Relaxed point defects in Hf4Zr3N8 (C2/m)

Each is one defect in a periodic cell, named by the atoms that it adds and removes. Nearby atoms may have rearranged, and its site needn't be the most stable one. Unless it was free, the lattice is the bulk crystal's, which may come from another functional.

As in place of one N atom (AsHf24N47Zr18), relaxed in r2SCAN:
90
Lattice="-4.5171 9.0587 4.5307 -4.5171 -9.0587 4.5307 9.0666 4.5294 4.5309" pbc="T T T"
N 0.009 0 2.107
Zr -0.014 -2.261 2.267
Zr 2.265 0.001 2.259
Zr -0.018 2.261 2.267
N 2.255 2.278 2.271
Hf -2.349 -2.457 4.524
N 0.034 -2.412 4.532
Hf 2.262 -2.263 4.53
Hf -4.512 0 4.531
As -1.746 -0.001 4.528
N 2.35 0 4.547
Hf 4.525 -0.005 4.528
N 4.531 2.166 4.527
Hf 2.264 2.265 4.535
N 0.041 2.412 4.536
Hf -2.34 2.456 4.526
Hf 0.011 4.542 4.538
N 2.193 4.529 4.523
N 6.885 4.53 4.478
N 0.018 6.716 4.54
Hf -2.246 6.807 4.531
N -2.174 -4.598 4.559
N -2.169 4.599 4.554
Hf 2.279 6.762 4.557
Hf 6.72 4.529 6.605
N -0.014 -4.532 6.705
N -4.549 0 6.707
N 4.515 -0.008 6.694
N -0.008 4.532 6.709
N 4.529 9.066 6.711
Hf -2.242 -4.551 6.829
Zr -4.511 -2.27 6.809
N -2.26 -2.327 6.833
Zr 0 -2.262 6.79
N 2.263 -2.232 6.784
Hf 2.27 0.004 6.796
N 2.258 2.239 6.795
Zr -4.507 2.27 6.808
N -2.265 2.328 6.827
Zr -0.01 2.264 6.796
Zr 4.541 2.252 6.782
N 6.792 2.257 6.754
Zr 2.279 4.528 6.806
Hf -2.246 4.552 6.826
N -2.266 6.781 6.796
Zr 0.008 6.8 6.802
N 2.281 6.816 6.812
Zr 4.551 6.807 6.792
N 6.793 6.802 6.754
Hf 2.279 9.055 6.806
Zr 0.018 11.315 6.796
N -4.49 -4.532 6.896
N 0.06 0.003 6.946
N -4.501 4.532 6.893
N 4.552 4.529 6.88
N 0.035 9.056 6.894
Zr -2.34 -0.001 6.988
Hf 2.293 -2.229 9.042
N -6.857 0.001 9.029
N 2.206 0.01 9.039
N -2.33 4.53 9.044
N 2.19 9.048 9.043
Hf 2.285 11.288 9.043
N 4.548 -2.353 9.054
N 0.018 -2.169 9.06
Hf 0.022 0.006 9.073
N 0.021 2.18 9.061
Hf -6.771 2.254 9.06
N -4.506 2.342 9.067
Hf -2.242 2.294 9.083
Hf 2.29 2.27 9.059
N 4.535 2.34 9.059
Hf -4.51 4.517 9.064
N 2.399 4.53 9.08
N 4.535 6.715 9.063
Hf 2.283 6.789 9.06
N 0.018 6.882 9.059
N 4.547 11.415 9.057
N -2.155 -0.001 9.151
Zr 2.301 0.022 11.298
N -2.229 2.236 11.33
Zr 0.026 2.268 11.324
N 2.286 2.305 11.324
Zr -2.239 4.53 11.317
Hf 2.293 4.53 11.322
Zr 0.015 6.789 11.314
N 2.287 6.755 11.323
Zr 2.284 9.036 11.302
N 0.055 4.529 11.404
Hf 0.036 4.53 13.573
